Relaxed structures: Fd-3m LaPt2(111) on Fm-3m CaF2(111)

4 cells of LaPt2(111) on 9 of CaF2(111), with [01-1] along [10-1]; the film is strained by +4.3% and +4.3% in the plane and −3.6% along its normal. The learned potential PET-MAD placed the film on the substrate, for up to three pairs of terminations. DFT then relaxed up to 6 Å on each side of the interface, with the rest of the substrate held and the rest of the film rigid, and the same atoms of each slab alone.

The interface (54 Ca, 108 F, 24 La and 48 Pt atoms), relaxed in r2SCAN+rVV10:
234
Lattice="11.5121 0 0 -5.7561 9.9698 0 0 0 44.8" pbc="T T F"
F 0.004 0.002 7.006
F 3.842 0.002 7.006
F 7.679 0.002 7.006
F -1.914 3.325 7.006
F 1.923 3.325 7.006
F 5.76 3.325 7.006
F -3.833 6.649 7.006
F 0.004 6.649 7.006
F 3.842 6.649 7.006
Ca 1.921 1.106 7.815
Ca 5.758 1.106 7.815
Ca 9.595 1.106 7.815
Ca 0.002 4.429 7.815
Ca 3.839 4.429 7.815
Ca 7.677 4.429 7.815
Ca -1.917 7.752 7.815
Ca 1.921 7.752 7.815
Ca 5.758 7.752 7.815
F 0.004 2.216 8.606
F 3.842 2.216 8.606
F 7.679 2.216 8.606
F -1.914 5.539 8.606
F 1.923 5.539 8.606
F 5.761 5.539 8.606
F -3.833 8.862 8.606
F 0.004 8.862 8.606
F 3.842 8.862 8.606
F 1.919 1.107 10.148
F 5.756 1.107 10.148
F 9.594 1.107 10.148
F 0 4.431 10.148
F 3.838 4.431 10.148
F 7.675 4.431 10.148
F -1.918 7.754 10.148
F 1.919 7.754 10.148
F 5.757 7.754 10.148
Ca -0.004 2.215 10.932
Ca 3.834 2.215 10.932
Ca 7.671 2.215 10.932
Ca -1.922 5.538 10.932
Ca 1.915 5.538 10.932
Ca 5.752 5.538 10.932
Ca -3.841 8.861 10.932
Ca -0.004 8.861 10.932
Ca 3.834 8.861 10.932
F -1.919 3.322 11.72
F 1.919 3.322 11.72
F 5.756 3.322 11.72
F -3.837 6.645 11.72
F 0 6.645 11.72
F 3.837 6.645 11.72
F -5.756 9.968 11.72
F -1.919 9.968 11.72
F 1.919 9.968 11.72
F 0 2.216 13.291
F 3.837 2.216 13.291
F 7.675 2.216 13.291
F -1.919 5.539 13.291
F 1.919 5.539 13.291
F 5.756 5.539 13.291
F -3.837 8.862 13.291
F 0 8.862 13.291
F 3.837 8.862 13.291
Ca 0 0 14.075
Ca 3.837 0 14.075
Ca 7.675 0 14.075
Ca -1.919 3.323 14.075
Ca 1.919 3.323 14.075
Ca 5.756 3.323 14.075
Ca -3.837 6.646 14.075
Ca 0 6.646 14.075
Ca 3.837 6.646 14.075
F 1.919 1.108 14.858
F 5.756 1.108 14.858
F 9.593 1.108 14.858
F 0 4.431 14.858
F 3.837 4.431 14.858
F 7.675 4.431 14.858
F -1.919 7.754 14.858
F 1.919 7.754 14.858
F 5.756 7.754 14.858
F 0 0 16.425
F 3.837 0 16.425
F 7.675 0 16.425
F -1.919 3.323 16.425
F 1.919 3.323 16.425
F 5.756 3.323 16.425
F -3.837 6.646 16.425
F 0 6.646 16.425
F 3.837 6.646 16.425
Ca 1.919 1.108 17.208
Ca 5.756 1.108 17.208
Ca 9.593 1.108 17.208
Ca 0 4.431 17.208
Ca 3.837 4.431 17.208
Ca 7.675 4.431 17.208
Ca -1.919 7.754 17.208
Ca 1.919 7.754 17.208
Ca 5.756 7.754 17.208
F 0 2.216 17.991
F 3.837 2.216 17.991
F 7.675 2.216 17.991
F -1.919 5.539 17.991
F 1.919 5.539 17.991
F 5.756 5.539 17.991
F -3.837 8.862 17.991
F 0 8.862 17.991
F 3.837 8.862 17.991
F 9.587 1.119 19.549
F 3.876 4.408 19.49
F 7.654 4.438 19.53
F 1.899 7.736 19.546
F 1.921 1.099 19.569
F 5.726 1.099 19.571
F -0.019 4.429 19.597
F 5.771 7.74 19.576
F -1.933 7.759 19.573
Ca -0.034 2.197 20.335
Ca 3.864 2.183 20.334
Ca 1.892 5.516 20.294
Ca 5.784 5.518 20.298
Ca 3.838 8.87 20.263
Ca 7.634 2.196 20.379
Ca -1.922 5.537 20.39
Ca -3.852 8.83 20.39
Ca -0.045 8.901 20.358
F 3.817 6.503 21.022
F 1.902 9.921 21.043
F 0.045 0.002 21.142
F 2.138 3.361 21.08
F 5.714 3.373 21.148
F 9.389 3.378 21.139
F -3.79 6.591 21.212
F -0.005 6.766 21.178
F -2.018 9.93 21.251
F 0.087 2.957 22.384
F 3.8 8.614 22.462
F 1.763 5.518 22.731
F 5.785 5.576 22.726
F 9.714 1.149 22.783
F 7.261 2.012 22.768
F 3.936 2.139 22.849
F -1.719 5.52 22.841
F -4.054 8.677 22.867
F -0.003 9.122 22.873
Ca 3.78 6.489 23.265
Ca 2.138 9.931 23.347
Ca -1.805 3.247 23.435
Ca 2.005 3.339 23.363
Ca 5.754 3.428 23.516
Ca 0.02 6.935 23.468
Ca 5.539 9.744 23.486
Ca 3.46 0.041 23.693
Ca 7.686 6.478 23.666
F 1.437 1.238 23.969
F 7.838 4.239 24.211
F 2.097 7.72 24.182
F -1.977 7.772 24.24
F 3.823 4.44 24.375
F 4.977 7.836 24.54
F 0.198 3.792 24.795
F 6.031 2.911 25.721
La 0.713 1.907 26.523
La 3.355 7.968 26.48
Pt 9.421 0.854 26.698
La -2.164 7.737 26.741
La 0.526 5.253 26.813
Pt 6.619 6.167 26.822
Pt 3.308 0.683 26.894
La 6.284 0.701 26.89
La 8.186 3.851 26.876
La 4.177 3.988 27.114
Pt 0.626 7.943 27.3
La 6.352 8.836 27.808
Pt -0.776 1.498 29.114
Pt 7.939 1.643 29.112
Pt 4.812 1.684 29.145
Pt 0.731 3.879 29.143
Pt 6.351 4.041 29.119
Pt 2.181 6.388 29.093
Pt 4.924 6.507 29.092
Pt 2.026 1.476 29.214
Pt -0.807 6.408 29.246
Pt 3.534 9.065 29.153
Pt -3.683 6.489 29.281
Pt -2.285 9.069 29.286
La 0.663 8.951 30.454
La -2.171 4.011 30.592
La 3.466 4.048 30.728
La -5.121 8.991 30.953
Pt 6.399 2.334 31.307
Pt 3.537 7.362 31.314
Pt 0.572 2.302 31.352
Pt -2.236 7.352 31.371
La 3.513 0.691 31.788
La 9.269 0.691 31.788
La 0.634 5.676 31.788
La 6.39 5.676 31.788
Pt 0.639 0.697 33.468
Pt 6.395 0.697 33.468
Pt -0.808 3.184 33.467
Pt 2.075 3.181 33.461
Pt 4.947 3.184 33.467
Pt 7.831 3.181 33.461
Pt -2.239 5.682 33.468
Pt 3.517 5.682 33.468
Pt -3.686 8.169 33.467
Pt -0.803 8.166 33.461
Pt 2.07 8.169 33.467
Pt 4.953 8.166 33.461
La 3.504 0.688 35.121
La 9.26 0.688 35.121
La 0.626 5.673 35.121
La 6.382 5.673 35.121
Pt -2.246 4.013 35.583
Pt 3.51 4.013 35.583
Pt -5.124 8.998 35.583
Pt 0.632 8.998 35.583
La 0.623 2.353 36.833
La 6.379 2.353 36.833
La -2.255 7.338 36.833
La 3.501 7.338 36.833
Pt 3.503 2.299 37.641
Pt 9.259 2.299 37.641
Pt -0.769 4.876 37.646
Pt 2.015 4.873 37.639
Pt 4.987 4.876 37.646
Pt 7.771 4.873 37.639
Pt 0.625 7.284 37.641
Pt 6.381 7.284 37.641
Pt -3.647 9.86 37.646
Pt -0.863 9.857 37.639
Pt 2.109 9.86 37.646
Pt 4.893 9.857 37.639

The strained slab of Fd-3m LaPt2(111) alone (24 La and 48 Pt atoms), relaxed in r2SCAN+rVV10:
72
Lattice="11.5121 0 0 -5.7561 9.9698 0 0 0 25.6" pbc="T T F"
La 6.298 1.812 7.338
La -2.411 7.878 7.258
La 3.522 7.891 7.264
La 0.557 0.768 7.426
La 6.295 5.388 7.393
Pt 3.598 0.706 7.732
Pt 9 0.699 7.745
Pt 0.544 5.858 7.711
Pt 6.318 8.042 8.011
La -1.819 3.922 8.12
La 2.893 3.928 8.115
La 0.551 8.635 8.612
Pt 6.296 3.816 9.738
Pt 0.543 3.928 9.849
Pt 4.777 6.313 9.777
Pt 7.839 6.294 9.767
Pt 2.044 1.542 9.922
Pt 10.565 1.535 9.908
Pt -2.284 8.953 9.949
Pt 4.884 1.435 10.006
Pt 7.708 1.434 10.014
Pt -0.914 6.401 9.983
Pt 2.015 6.393 9.978
Pt 3.373 8.948 9.959
La 6.304 8.879 11.123
La 3.493 3.978 11.549
La 9.116 3.968 11.554
La 0.551 8.954 11.724
Pt 0.531 2.305 12.082
Pt 6.293 2.364 12.108
Pt -2.398 7.271 12.084
Pt 3.469 7.269 12.09
La 3.421 0.643 12.546
La 9.177 0.643 12.546
La 0.543 5.628 12.546
La 6.299 5.628 12.546
Pt 0.548 0.649 14.226
Pt 6.304 0.649 14.226
Pt -0.9 3.136 14.225
Pt 1.984 3.133 14.219
Pt 4.856 3.136 14.225
Pt 7.74 3.133 14.219
Pt -2.33 5.634 14.226
Pt 3.426 5.634 14.226
Pt -3.778 8.12 14.225
Pt -0.894 8.118 14.219
Pt 1.978 8.12 14.225
Pt 4.862 8.118 14.219
La 3.413 0.64 15.879
La 9.169 0.64 15.879
La 0.534 5.625 15.879
La 6.291 5.625 15.879
Pt 3.419 3.965 16.341
Pt 9.175 3.965 16.341
Pt 0.541 8.95 16.341
Pt 6.297 8.95 16.341
La 0.532 2.305 17.591
La 6.288 2.305 17.591
La -2.346 7.29 17.591
La 3.41 7.29 17.591
Pt 3.412 2.251 18.399
Pt 9.168 2.251 18.399
Pt -0.86 4.827 18.404
Pt 1.924 4.824 18.398
Pt 4.896 4.827 18.404
Pt 7.68 4.824 18.398
Pt 0.534 7.236 18.399
Pt 6.29 7.236 18.399
Pt -3.738 9.812 18.404
Pt -0.954 9.809 18.398
Pt 2.018 9.812 18.404
Pt 4.802 9.809 18.398

The interface (54 Ca, 108 F, 24 La and 48 Pt atoms), relaxed in r2SCAN+rVV10:
234
Lattice="11.5121 0 0 -5.7561 9.9698 0 0 0 46.08" pbc="T T F"
F 0.004 0.002 7.121
F 3.842 0.002 7.121
F 7.679 0.002 7.121
F -1.914 3.325 7.121
F 1.923 3.325 7.121
F 5.76 3.325 7.121
F -3.833 6.649 7.121
F 0.004 6.649 7.121
F 3.842 6.649 7.121
Ca 1.921 1.106 7.93
Ca 5.758 1.106 7.93
Ca 9.595 1.106 7.93
Ca 0.002 4.429 7.93
Ca 3.839 4.429 7.93
Ca 7.677 4.429 7.93
Ca -1.917 7.752 7.93
Ca 1.921 7.752 7.93
Ca 5.758 7.752 7.93
F 0.004 2.216 8.721
F 3.842 2.216 8.721
F 7.679 2.216 8.721
F -1.914 5.539 8.721
F 1.923 5.539 8.721
F 5.761 5.539 8.721
F -3.833 8.862 8.721
F 0.004 8.862 8.721
F 3.842 8.862 8.721
F 1.919 1.107 10.263
F 5.756 1.107 10.263
F 9.594 1.107 10.263
F 0 4.431 10.263
F 3.838 4.431 10.263
F 7.675 4.431 10.263
F -1.918 7.754 10.263
F 1.919 7.754 10.263
F 5.757 7.754 10.263
Ca -0.004 2.215 11.047
Ca 3.834 2.215 11.047
Ca 7.671 2.215 11.047
Ca -1.922 5.538 11.047
Ca 1.915 5.538 11.047
Ca 5.752 5.538 11.047
Ca -3.841 8.861 11.047
Ca -0.004 8.861 11.047
Ca 3.834 8.861 11.047
F -1.919 3.322 11.835
F 1.919 3.322 11.835
F 5.756 3.322 11.835
F -3.837 6.645 11.835
F 0 6.645 11.835
F 3.837 6.645 11.835
F -5.756 9.968 11.835
F -1.919 9.968 11.835
F 1.919 9.968 11.835
F 0 2.216 13.407
F 3.837 2.216 13.407
F 7.675 2.216 13.407
F -1.919 5.539 13.407
F 1.919 5.539 13.407
F 5.756 5.539 13.407
F -3.837 8.862 13.407
F 0 8.862 13.407
F 3.837 8.862 13.407
Ca 0 0 14.19
Ca 3.837 0 14.19
Ca 7.675 0 14.19
Ca -1.919 3.323 14.19
Ca 1.919 3.323 14.19
Ca 5.756 3.323 14.19
Ca -3.837 6.646 14.19
Ca 0 6.646 14.19
Ca 3.837 6.646 14.19
F 1.919 1.108 14.973
F 5.756 1.108 14.973
F 9.593 1.108 14.973
F 0 4.431 14.973
F 3.837 4.431 14.973
F 7.675 4.431 14.973
F -1.919 7.754 14.973
F 1.919 7.754 14.973
F 5.756 7.754 14.973
F 0 0 16.54
F 3.837 0 16.54
F 7.675 0 16.54
F -1.919 3.323 16.54
F 1.919 3.323 16.54
F 5.756 3.323 16.54
F -3.837 6.646 16.54
F 0 6.646 16.54
F 3.837 6.646 16.54
Ca 1.919 1.108 17.323
Ca 5.756 1.108 17.323
Ca 9.593 1.108 17.323
Ca 0 4.431 17.323
Ca 3.837 4.431 17.323
Ca 7.675 4.431 17.323
Ca -1.919 7.754 17.323
Ca 1.919 7.754 17.323
Ca 5.756 7.754 17.323
F 0 2.216 18.106
F 3.837 2.216 18.106
F 7.675 2.216 18.106
F -1.919 5.539 18.106
F 1.919 5.539 18.106
F 5.756 5.539 18.106
F -3.837 8.862 18.106
F 0 8.862 18.106
F 3.837 8.862 18.106
F 1.918 7.754 19.643
F 1.917 1.106 19.673
F 5.729 1.115 19.671
F 9.622 1.114 19.675
F 0.004 4.404 19.674
F 3.832 4.403 19.67
F 7.674 4.43 19.678
F -1.94 7.772 19.675
F 5.776 7.775 19.675
Ca 7.674 2.231 20.44
Ca -1.933 5.529 20.439
Ca 1.918 5.49 20.395
Ca 5.769 5.529 20.438
Ca -0.04 8.884 20.394
Ca 3.877 8.884 20.397
Ca 0.022 2.202 20.523
Ca 3.815 2.202 20.518
Ca -3.839 8.887 20.521
F 0.022 6.659 21.123
F 3.814 6.656 21.118
F 1.916 9.944 21.12
F 0.046 0.027 21.327
F 3.793 0.028 21.326
F -1.887 3.303 21.264
F 1.921 3.271 21.322
F 5.719 3.301 21.26
F -3.838 6.682 21.262
F 7.666 2.199 22.709
F 1.917 5.445 22.721
F -1.904 5.545 22.709
F 5.738 5.538 22.706
F -0.08 8.906 22.72
F 3.916 8.905 22.72
F -0.002 2.227 23.015
F 3.844 2.22 23.008
F -3.832 8.852 23.01
Ca 3.783 6.675 23.348
Ca 1.919 9.907 23.349
Ca 0.053 6.676 23.353
Ca 5.779 3.336 23.636
Ca 9.566 3.336 23.634
Ca 7.671 6.615 23.63
Ca 1.919 3.423 23.799
Ca -1.835 9.919 23.786
Ca 5.657 9.913 23.823
F 1.919 7.753 24.016
F 7.675 4.432 24.2
F 9.318 1.09 24.44
F 3.96 4.688 24.45
F 5.601 7.517 24.442
F 1.92 1.104 24.481
F 6.038 1.085 24.451
F -0.13 4.687 24.458
F -1.767 7.513 24.452
La 7.658 1.148 26.637
La -1.02 6.075 26.634
La 4.831 6.063 26.638
La 1.922 1.109 26.89
Pt 6.239 3.612 27.933
Pt 7.684 6.092 27.949
Pt 4.82 1.081 28.015
Pt 10.543 1.088 28.015
Pt 0.496 3.643 28.005
Pt 3.329 3.622 28.004
Pt 9.1 3.611 27.951
Pt 1.931 6.079 27.995
Pt -2.375 8.609 28.005
Pt 0.444 8.583 27.994
Pt 3.366 8.623 27.967
Pt 6.186 8.581 28.01
La 7.677 1.121 29.797
La -0.961 6.123 29.798
La 4.785 6.123 29.798
La 1.911 1.136 29.897
Pt -0.987 2.816 30.131
Pt 4.823 2.812 30.13
Pt -3.838 7.748 30.132
Pt 1.919 7.782 30.126
La 1.914 4.467 30.613
La 7.664 4.453 30.581
La -0.957 9.436 30.62
La 4.784 9.432 30.62
Pt 0.468 1.959 32.331
Pt 3.355 1.961 32.338
Pt 6.224 1.959 32.331
Pt 9.111 1.961 32.338
Pt -0.971 4.457 32.338
Pt 4.785 4.457 32.338
Pt -2.41 6.944 32.331
Pt 0.477 6.946 32.338
Pt 3.346 6.944 32.331
Pt 6.233 6.946 32.338
Pt -3.849 9.442 32.338
Pt 1.907 9.442 32.338
La 1.902 4.463 33.997
La 7.658 4.463 33.997
La -0.976 9.448 33.997
La 4.78 9.448 33.997
Pt 1.894 1.135 34.482
Pt 7.65 1.135 34.482
Pt -0.984 6.12 34.482
Pt 4.772 6.12 34.482
La -0.965 2.796 35.019
La 4.791 2.796 35.019
La -3.843 7.781 35.019
La 1.913 7.781 35.019
Pt 0.447 0.33 36.594
Pt 3.312 0.298 36.641
Pt 6.203 0.33 36.594
Pt 9.069 0.298 36.641
Pt 1.888 2.796 36.602
Pt 7.644 2.796 36.602
Pt -2.431 5.315 36.594
Pt 0.434 5.283 36.641
Pt 3.325 5.315 36.594
Pt 6.19 5.283 36.641
Pt -0.99 7.781 36.602
Pt 4.766 7.781 36.602
La -1.43 2.938 38.446
La 4.326 2.938 38.446
La -4.308 7.923 38.446
La 1.448 7.923 38.446
Pt 1.992 4.447 38.762
Pt 7.748 4.447 38.762
Pt -0.886 9.432 38.762
Pt 4.87 9.432 38.762

The strained slab of Fd-3m LaPt2(111) alone (24 La and 48 Pt atoms), relaxed in r2SCAN+rVV10:
72
Lattice="11.5121 0 0 -5.7561 9.9698 0 0 0 25.6" pbc="T T F"
La 7.081 1.154 6.71
La 1.616 1.647 6.714
La -1.701 6.039 6.677
La 4.548 6.813 6.677
Pt 4.427 1.086 8.164
Pt 10.749 1.194 8.185
Pt 6.331 3.429 8.195
Pt 3.153 3.529 8.248
Pt 9.088 3.781 8.234
Pt 0.341 4.004 8.162
Pt 2.212 6.142 8.207
Pt 7.286 6.092 8.161
Pt -2.288 8.411 8.189
Pt 6.122 8.616 8.238
Pt 3.237 8.97 8.172
Pt 0.469 8.858 8.26
La 1.873 0.974 9.931
La 7.816 1.278 9.938
La 4.762 5.911 9.898
La -0.783 6.283 9.882
Pt -0.903 2.829 10.335
Pt 4.814 2.756 10.331
Pt -3.812 7.745 10.333
Pt 1.977 7.811 10.333
La 1.888 4.348 10.858
La 7.793 4.569 10.856
La 4.78 9.312 10.858
La -0.868 9.538 10.86
Pt 0.503 1.962 12.523
Pt 3.39 1.964 12.531
Pt 6.259 1.962 12.523
Pt 9.146 1.964 12.531
Pt -0.937 4.461 12.53
Pt 4.819 4.461 12.53
Pt -2.375 6.947 12.523
Pt 0.512 6.949 12.531
Pt 3.381 6.947 12.523
Pt 6.268 6.949 12.531
Pt -3.814 9.446 12.53
Pt 1.942 9.446 12.53
La 1.936 4.466 14.189
La 7.692 4.466 14.189
La -0.942 9.451 14.189
La 4.814 9.451 14.189
Pt 1.929 1.138 14.674
Pt 7.685 1.138 14.674
Pt -0.949 6.123 14.674
Pt 4.807 6.123 14.674
La -0.93 2.799 15.211
La 4.826 2.799 15.211
La -3.808 7.784 15.211
La 1.948 7.784 15.211
Pt 0.481 0.333 16.786
Pt 3.347 0.301 16.833
Pt 6.237 0.333 16.786
Pt 9.103 0.301 16.833
Pt 1.923 2.799 16.794
Pt 7.679 2.799 16.794
Pt -2.397 5.318 16.786
Pt 0.469 5.286 16.833
Pt 3.359 5.318 16.786
Pt 6.225 5.286 16.833
Pt -0.955 7.784 16.794
Pt 4.801 7.784 16.794
La -1.395 2.941 18.638
La 4.361 2.941 18.638
La -4.273 7.926 18.638
La 1.483 7.926 18.638
Pt 2.026 4.451 18.954
Pt 7.783 4.451 18.954
Pt -0.852 9.436 18.954
Pt 4.905 9.436 18.954

The interface (54 Ca, 108 F, 24 La and 48 Pt atoms), relaxed in r2SCAN+rVV10:
234
Lattice="11.5121 0 0 -5.7561 9.9698 0 0 0 46.08" pbc="T T F"
F 0.004 0.002 7.125
F 3.842 0.002 7.125
F 7.679 0.002 7.125
F -1.914 3.325 7.125
F 1.923 3.325 7.125
F 5.76 3.325 7.125
F -3.833 6.649 7.125
F 0.004 6.649 7.125
F 3.842 6.649 7.125
Ca 1.921 1.106 7.934
Ca 5.758 1.106 7.934
Ca 9.595 1.106 7.934
Ca 0.002 4.429 7.934
Ca 3.839 4.429 7.934
Ca 7.677 4.429 7.934
Ca -1.917 7.752 7.934
Ca 1.921 7.752 7.934
Ca 5.758 7.752 7.934
F 0.004 2.216 8.725
F 3.842 2.216 8.725
F 7.679 2.216 8.725
F -1.914 5.539 8.725
F 1.923 5.539 8.725
F 5.761 5.539 8.725
F -3.833 8.862 8.725
F 0.004 8.862 8.725
F 3.842 8.862 8.725
F 1.919 1.107 10.267
F 5.756 1.107 10.267
F 9.594 1.107 10.267
F 0 4.431 10.267
F 3.838 4.431 10.267
F 7.675 4.431 10.267
F -1.918 7.754 10.267
F 1.919 7.754 10.267
F 5.757 7.754 10.267
Ca -0.004 2.215 11.051
Ca 3.834 2.215 11.051
Ca 7.671 2.215 11.051
Ca -1.922 5.538 11.051
Ca 1.915 5.538 11.051
Ca 5.752 5.538 11.051
Ca -3.841 8.861 11.051
Ca -0.004 8.861 11.051
Ca 3.834 8.861 11.051
F -1.919 3.322 11.839
F 1.919 3.322 11.839
F 5.756 3.322 11.839
F -3.837 6.645 11.839
F 0 6.645 11.839
F 3.837 6.645 11.839
F -5.756 9.968 11.839
F -1.919 9.968 11.839
F 1.919 9.968 11.839
F 0 2.216 13.411
F 3.837 2.216 13.411
F 7.675 2.216 13.411
F -1.919 5.539 13.411
F 1.919 5.539 13.411
F 5.756 5.539 13.411
F -3.837 8.862 13.411
F 0 8.862 13.411
F 3.837 8.862 13.411
Ca 0 0 14.194
Ca 3.837 0 14.194
Ca 7.675 0 14.194
Ca -1.919 3.323 14.194
Ca 1.919 3.323 14.194
Ca 5.756 3.323 14.194
Ca -3.837 6.646 14.194
Ca 0 6.646 14.194
Ca 3.837 6.646 14.194
F 1.919 1.108 14.977
F 5.756 1.108 14.977
F 9.593 1.108 14.977
F 0 4.431 14.977
F 3.837 4.431 14.977
F 7.675 4.431 14.977
F -1.919 7.754 14.977
F 1.919 7.754 14.977
F 5.756 7.754 14.977
F 0 0 16.544
F 3.837 0 16.544
F 7.675 0 16.544
F -1.919 3.323 16.544
F 1.919 3.323 16.544
F 5.756 3.323 16.544
F -3.837 6.646 16.544
F 0 6.646 16.544
F 3.837 6.646 16.544
Ca 1.919 1.108 17.327
Ca 5.756 1.108 17.327
Ca 9.593 1.108 17.327
Ca 0 4.431 17.327
Ca 3.837 4.431 17.327
Ca 7.675 4.431 17.327
Ca -1.919 7.754 17.327
Ca 1.919 7.754 17.327
Ca 5.756 7.754 17.327
F 0 2.216 18.11
F 3.837 2.216 18.11
F 7.675 2.216 18.11
F -1.919 5.539 18.11
F 1.919 5.539 18.11
F 5.756 5.539 18.11
F -3.837 8.862 18.11
F 0 8.862 18.11
F 3.837 8.862 18.11
F 1.929 1.104 19.673
F 5.771 1.093 19.686
F 9.569 1.103 19.688
F 3.837 4.433 19.665
F 7.677 4.43 19.656
F -0.011 4.454 19.694
F -1.892 7.749 19.684
F 5.756 7.749 19.675
F 1.913 7.75 19.673
Ca 0.007 2.224 20.423
Ca 3.834 2.208 20.442
Ca 7.655 2.194 20.429
Ca 5.739 5.56 20.444
Ca -3.812 8.86 20.437
Ca 1.931 5.542 20.5
Ca -1.906 5.569 20.462
Ca 3.831 8.818 20.479
Ca 0.011 8.857 20.513
F 1.931 3.342 21.221
F 5.774 3.371 21.202
F 9.524 3.355 21.217
F 7.675 6.598 21.222
F 5.74 9.964 21.186
F 3.812 6.618 21.263
F 0.057 6.686 21.33
F 1.93 9.901 21.31
F -1.869 9.95 21.272
F 3.871 2.206 22.7
F -0.009 2.263 22.673
F -3.799 8.803 22.67
F 7.537 2.105 22.793
F 5.721 5.643 22.844
F -1.862 5.692 22.852
F 3.922 8.743 22.875
F 1.941 5.489 22.959
F -0.053 8.914 23.094
Ca 9.495 3.293 23.449
Ca 0.01 0.032 23.473
Ca 5.772 3.377 23.479
Ca 1.91 3.226 23.612
Ca -3.833 6.668 23.556
Ca 3.801 0.071 23.72
Ca 2.073 9.959 23.686
Ca 0.078 6.583 23.752
Ca 3.873 6.572 23.813
F 1.871 1.023 24.118
F 9.699 1.174 24.169
F 7.682 4.434 24.185
F -0.127 4.224 24.39
F 3.876 4.238 24.438
F 1.989 7.777 24.486
F 6.092 8.045 24.642
F 5.016 1.792 24.96
F -2.777 8.23 24.988
Pt 7.539 0.943 26.621
Pt 1.744 1.963 26.648
Pt 4.562 6.48 26.729
Pt -0.792 6.683 26.665
La 4.237 3.288 26.769
La -0.419 3.956 26.818
La 1.888 8.121 26.936
La -4.317 8.185 26.914
Pt 0.438 0.588 28.757
Pt 3.215 0.745 28.789
Pt 8.995 0.665 28.817
Pt 6.032 0.818 28.794
Pt 7.63 3.156 28.801
Pt -2.449 5.716 28.778
Pt 6.231 5.796 28.797
Pt -1.158 8.264 28.847
Pt 1.782 3.258 28.911
Pt 3.315 5.689 28.926
Pt 0.465 5.903 28.925
Pt 4.658 8.202 28.863
La -1.102 3.174 30.27
La 4.753 3.239 30.325
La -3.903 8.231 30.355
La 1.797 8.289 30.415
Pt 7.602 4.89 30.909
Pt 4.694 9.941 30.939
Pt -1.055 9.952 30.94
Pt 1.818 4.892 30.992
La 1.82 1.572 31.403
La 7.569 1.61 31.395
La -1.073 6.535 31.422
La 4.717 6.568 31.434
Pt 4.694 1.593 33.095
Pt 10.45 1.593 33.095
Pt 0.386 4.082 33.096
Pt 3.255 4.08 33.089
Pt 6.142 4.082 33.096
Pt 9.011 4.08 33.089
Pt 1.816 6.578 33.095
Pt 7.572 6.578 33.095
Pt -2.492 9.066 33.096
Pt 0.377 9.065 33.089
Pt 3.264 9.066 33.096
Pt 6.133 9.065 33.089
La 1.827 1.585 34.745
La 7.583 1.585 34.745
La -1.051 6.57 34.745
La 4.705 6.57 34.745
Pt -1.06 3.262 35.27
Pt 4.696 3.262 35.27
Pt -3.938 8.247 35.27
Pt 1.818 8.247 35.27
La 1.835 4.915 35.702
La 7.591 4.915 35.702
La -1.043 9.9 35.702
La 4.713 9.9 35.702
Pt 1.874 0.02 37.403
Pt 7.63 0.02 37.403
Pt 3.052 2.631 37.386
Pt 8.808 2.631 37.386
Pt -1.004 5.005 37.403
Pt 4.752 5.005 37.403
Pt 0.174 7.616 37.386
Pt 5.93 7.616 37.386
Pt 0.251 2.308 37.46
Pt 6.007 2.308 37.46
Pt -2.627 7.293 37.46
Pt 3.129 7.293 37.46
La 4.248 0.56 38.913
La 10.005 0.56 38.913
La 1.37 5.545 38.913
La 7.127 5.545 38.913

The strained slab of Fd-3m LaPt2(111) alone (24 La and 48 Pt atoms), relaxed in r2SCAN+rVV10:
72
Lattice="11.5121 0 0 -5.7561 9.9698 0 0 0 25.6" pbc="T T F"
La 3.223 9.046 6.549
La 6.122 3.972 6.558
La 2.343 5.18 6.636
Pt 4.859 6.62 6.742
Pt 7.913 1.732 6.856
Pt 3.848 2.657 7.285
Pt 0.938 7.722 7.256
La -3.995 8.156 7.358
La -1.196 3.137 8.085
Pt 0.392 0.619 8.864
Pt 3.117 0.566 8.948
Pt 6.168 0.728 8.937
Pt 1.694 3.139 8.896
Pt 0.253 5.626 8.892
Pt -2.571 5.787 8.874
Pt 6.259 5.853 8.977
Pt -1.201 8.146 8.96
Pt 4.898 8.209 8.988
Pt 9.006 0.633 9.079
Pt 7.5 3.244 9.084
Pt 3.47 5.798 9.12
La 4.639 3.043 10.171
La 1.671 8.214 10.158
La -3.78 8.277 10.747
Pt 1.855 4.904 11.057
Pt 7.527 4.924 11.124
Pt 4.714 9.794 11.123
Pt -1.053 9.872 11.092
La 1.327 1.85 11.419
La -1.038 5.974 11.429
La 7.807 1.68 11.567
La 4.669 6.512 11.64
Pt 4.706 1.566 13.267
Pt 10.462 1.566 13.267
Pt 0.398 4.054 13.268
Pt 3.267 4.053 13.261
Pt 6.154 4.054 13.268
Pt 9.024 4.053 13.261
Pt 1.828 6.551 13.267
Pt 7.584 6.551 13.267
Pt -2.48 9.039 13.268
Pt 0.389 9.038 13.261
Pt 3.276 9.039 13.268
Pt 6.146 9.038 13.261
La 1.839 1.558 14.917
La 7.595 1.558 14.917
La -1.039 6.543 14.917
La 4.717 6.543 14.917
Pt -1.048 3.235 15.442
Pt 4.708 3.235 15.442
Pt -3.926 8.22 15.442
Pt 1.83 8.22 15.442
La 1.847 4.888 15.874
La 7.603 4.888 15.874
La -1.031 9.873 15.874
La 4.725 9.873 15.874
Pt 0.263 2.281 17.632
Pt 6.02 2.281 17.632
Pt 3.064 2.604 17.558
Pt 8.82 2.604 17.558
Pt -0.992 4.978 17.575
Pt 4.764 4.978 17.575
Pt -2.614 7.266 17.632
Pt 3.142 7.266 17.632
Pt 0.186 7.589 17.558
Pt 5.942 7.589 17.558
Pt -3.87 9.963 17.575
Pt 1.886 9.963 17.575
La 4.261 0.533 19.085
La 10.017 0.533 19.085
La 1.383 5.518 19.085
La 7.139 5.518 19.085
